Relaxed structures: Pnma Sr3SiO(010) on Pnma SrCaSn(100)

2 cells of Sr3SiO(010) on 2 of SrCaSn(100), with [101] along [001]; the film is strained by +2.2% and −4.5% in the plane and +0.9% along its normal. The learned potential PET-MAD placed the film on the substrate, for up to three pairs of terminations. DFT then relaxed up to 6 Å on each side of the interface, with the rest of the substrate held and the rest of the film rigid, and the same atoms of each slab alone.

The interface (24 Ca, 20 O, 20 Si, 24 Sn and 84 Sr atoms), relaxed in r2SCAN+rVV10:
172
Lattice="0 9.6068 0 -10.2823 0 0 0 0 64" pbc="T T F"
Sr -8.998 7.885 6.659
Sr -3.857 7.885 6.659
Ca -9.001 3.959 7.293
Ca -3.86 3.959 7.293
Sn -6.426 5.95 7.913
Sn -1.285 5.95 7.913
Sn -8.998 1.097 8.504
Sn -3.856 1.097 8.504
Ca -6.425 9.056 9.149
Ca -1.284 9.056 9.149
Sr -6.425 3.086 10.119
Sr -1.284 3.086 10.119
Sr -8.994 6.578 10.548
Sr -3.853 6.578 10.548
Ca -8.998 0.694 11.659
Ca -3.857 0.694 11.659
Sn -6.426 8.554 12.359
Sn -1.285 8.554 12.359
Sn -8.997 3.751 12.593
Sn -3.856 3.751 12.593
Ca -6.426 5.484 13.326
Ca -1.285 5.484 13.326
Sr -6.426 1.752 14.399
Sr -1.285 1.752 14.399
Sr -8.997 7.855 14.762
Sr -3.856 7.855 14.762
Ca -8.997 4.123 15.835
Ca -3.856 4.123 15.835
Sn -6.426 5.856 16.568
Sn -1.285 5.856 16.568
Sn -8.997 1.053 16.802
Sn -3.856 1.053 16.802
Ca -6.426 8.927 17.534
Ca -1.285 8.927 17.534
Sr -6.426 3.052 18.607
Sr -1.285 3.052 18.607
Sr -8.997 6.555 18.971
Sr -3.856 6.555 18.971
Ca -8.997 0.68 20.044
Ca -3.856 0.68 20.044
Sn -6.426 8.554 20.777
Sn -1.285 8.554 20.777
Sn -8.997 3.751 21.01
Sn -3.856 3.751 21.01
Ca -6.426 5.484 21.743
Ca -1.285 5.484 21.743
Sr -6.426 1.752 22.816
Sr -1.285 1.752 22.816
Sr -8.997 7.855 23.179
Sr -3.856 7.855 23.179
Ca -8.997 4.123 24.252
Ca -3.856 4.123 24.252
Sn -6.426 5.856 24.985
Sn -1.285 5.856 24.985
Sn -8.997 1.053 25.219
Sn -3.856 1.053 25.219
Ca -6.427 8.908 25.901
Ca -1.28 8.993 26.01
Sr -6.447 2.999 26.935
Sr -1.245 3.076 27.037
Sr -8.987 6.584 27.341
Sr -3.772 6.691 27.332
Ca -8.954 0.7 28.436
Ca -3.997 0.856 28.536
Sn -6.453 8.521 29.006
Sn -8.908 3.765 29.327
Sn -3.686 3.94 29.34
Sn -1.351 8.929 29.408
Ca -6.322 5.519 29.586
Ca -1.159 5.751 30.151
Sr -1.194 2.412 31.099
Sr -4.195 8.416 31.663
Sr -7.583 0.562 31.873
O -0.501 5.724 32.211
O -5.348 0.682 32.35
Sr -4.816 2.917 32.404
Sr -8.518 5.179 32.49
Sr -0.536 8.006 32.671
Sr -1.11 5.215 34.5
Si -7.788 2.987 34.588
Si -8.146 7.901 34.564
Sr -5.523 0.383 34.717
Sr -5.33 5.876 34.71
Sr -0.205 1.232 34.808
Si -2.913 7.894 34.818
Si -2.965 2.91 34.917
Sr -0.163 7.919 36.805
Sr -5.318 3.129 36.889
Sr -8.201 5.281 36.856
Sr -2.969 0.497 37.096
O -0.37 0.762 37.22
O -0.444 5.543 37.222
O -5.599 5.554 37.174
O -5.542 0.724 37.297
Sr -8.095 0.957 37.468
Sr -2.993 5.786 37.496
Sr -0.724 3.172 37.621
Sr -5.838 7.934 37.598
Sr -0.647 0.417 39.76
Sr -5.269 1.002 39.761
Si -8.272 3.218 39.762
Si -3.042 3.24 39.761
Sr -5.788 5.221 39.76
Sr -0.128 5.805 39.761
Si -8.184 8.043 39.761
Si -3.131 8.022 39.762
Sr -8.127 0.998 42.041
Sr -0.711 3.143 41.956
Sr -2.986 5.802 42.041
Sr -5.852 7.947 41.956
O -5.561 0.741 42.298
O -0.419 0.741 42.299
O -5.56 5.544 42.299
O -0.419 5.545 42.298
Sr -2.993 0.486 42.555
Sr -5.263 3.142 42.637
Sr -8.134 5.29 42.555
Sr -0.121 7.946 42.637
Sr -5.849 0.48 44.834
Sr -0.189 1.062 44.836
Si -7.998 3.069 44.836
Si -2.941 3.05 44.836
Sr -0.708 5.284 44.834
Sr -5.33 5.865 44.836
Si -8.082 7.854 44.836
Si -2.856 7.873 44.836
Sr -5.266 3.142 47.032
Sr -0.124 7.946 47.032
Sr -2.993 0.485 47.115
Sr -8.135 5.289 47.115
O -5.56 0.742 47.372
O -0.42 0.74 47.373
O -5.562 5.544 47.373
O -0.419 5.545 47.372
Sr -8.128 0.998 47.631
Sr -2.987 5.801 47.631
Sr -0.714 3.143 47.712
Sr -5.855 7.946 47.712
Sr -0.647 0.417 49.909
Sr -5.269 1.002 49.909
Si -8.272 3.218 49.911
Si -3.042 3.24 49.91
Sr -5.788 5.221 49.909
Sr -0.128 5.805 49.909
Si -8.184 8.043 49.91
Si -3.131 8.022 49.911
Sr -8.109 1.008 52.148
Sr -0.781 3.148 52.099
Sr -2.968 5.812 52.148
Sr -5.923 7.951 52.099
O -5.594 0.713 52.387
O -0.453 5.516 52.387
O -0.361 0.765 52.47
O -5.502 5.568 52.47
Sr -3.048 0.452 52.745
Sr -8.189 5.256 52.745
Sr -5.296 3.104 52.856
Sr -0.155 7.907 52.856
Sr -0.047 1.214 54.938
Si -2.992 2.85 54.922
Si -7.828 3.063 54.918
Sr -5.188 6.018 54.938
Si -8.133 7.653 54.922
Si -2.687 7.866 54.918
Sr -6.152 0.318 55.288
Sr -1.011 5.121 55.288
Sr -3.105 0.398 57.085
Sr -5.268 3.079 57.111
Sr -8.246 5.202 57.085
Sr -0.127 7.882 57.111
O -5.206 0.924 57.337
O -0.065 5.728 57.337

The strained slab of Pnma Sr3SiO(010) alone (20 O, 20 Si and 60 Sr atoms), relaxed in r2SCAN+rVV10:
100
Lattice="0 9.6068 0 -10.2823 0 0 0 0 38.4" pbc="T T F"
Sr -4.709 8.311 6.636
O -5.058 0.877 6.744
Sr -3.579 2.51 6.659
O -10.12 5.624 6.745
Sr -10.257 7.812 6.835
Sr -8.057 4.835 7.012
Sr -6.117 0.933 8.856
Sr -0.764 5.171 8.87
Si -7.758 7.699 8.973
Si -2.564 7.989 8.972
Sr -0.412 1.186 9.098
Sr -5.055 5.731 9.21
Si -8.267 3.101 9.523
Si -3.015 3.176 9.558
Sr -0.094 7.977 11.122
Sr -3.045 0.529 11.391
Sr -8.136 5.438 11.445
Sr -5.409 3.181 11.473
O -0.445 0.756 11.601
O -5.596 0.799 11.696
O -5.483 5.623 11.658
O -0.386 5.648 11.7
Sr -8.152 1 11.946
Sr -0.618 3.211 11.934
Sr -5.846 8.027 11.859
Sr -2.909 5.793 11.963
Sr -0.627 0.481 14.181
Sr -5.25 1.066 14.181
Si -8.253 3.282 14.183
Si -3.023 3.303 14.182
Sr -5.769 5.284 14.181
Sr -0.109 5.869 14.181
Si -8.164 8.107 14.182
Si -3.111 8.086 14.183
Sr -0.692 3.207 16.376
Sr -5.833 8.01 16.376
Sr -8.108 1.062 16.462
Sr -2.967 5.865 16.462
O -5.541 0.805 16.718
O -0.4 0.805 16.719
O -5.541 5.608 16.719
O -0.4 5.608 16.718
Sr -2.974 0.55 16.976
Sr -8.115 5.354 16.976
Sr -5.243 3.206 17.058
Sr -0.102 8.009 17.058
Sr -5.83 0.544 19.255
Sr -0.169 1.125 19.256
Si -7.978 3.133 19.257
Si -2.921 3.114 19.257
Sr -0.689 5.347 19.255
Sr -5.311 5.929 19.256
Si -8.062 7.918 19.257
Si -2.837 7.936 19.257
Sr -2.974 0.549 21.535
Sr -5.246 3.206 21.452
Sr -8.115 5.352 21.535
Sr -0.105 8.01 21.452
O -5.541 0.806 21.792
O -0.401 0.804 21.793
O -5.542 5.607 21.793
O -0.4 5.609 21.792
Sr -8.108 1.062 22.052
Sr -0.694 3.207 22.133
Sr -2.967 5.865 22.052
Sr -5.835 8.01 22.133
Sr -0.627 0.481 24.329
Sr -5.25 1.066 24.33
Si -8.253 3.282 24.332
Si -3.023 3.303 24.331
Sr -5.769 5.284 24.329
Sr -0.109 5.869 24.33
Si -8.164 8.107 24.331
Si -3.111 8.086 24.332
Sr -0.762 3.212 26.52
Sr -5.903 8.015 26.52
Sr -8.09 1.072 26.568
Sr -2.949 5.875 26.568
O -5.575 0.777 26.807
O -0.434 5.58 26.807
O -0.341 0.829 26.891
O -5.483 5.632 26.891
Sr -3.029 0.516 27.166
Sr -8.17 5.32 27.166
Sr -5.277 3.168 27.276
Sr -0.136 7.971 27.276
Si -2.973 2.914 29.342
Si -7.808 3.127 29.339
Si -8.114 7.717 29.342
Si -2.667 7.93 29.339
Sr -0.028 1.278 29.358
Sr -5.169 6.081 29.358
Sr -6.133 0.382 29.708
Sr -0.991 5.185 29.708
Sr -3.085 0.462 31.506
Sr -5.248 3.143 31.531
Sr -8.226 5.265 31.506
Sr -0.107 7.946 31.531
O -5.187 0.988 31.758
O -0.046 5.792 31.758
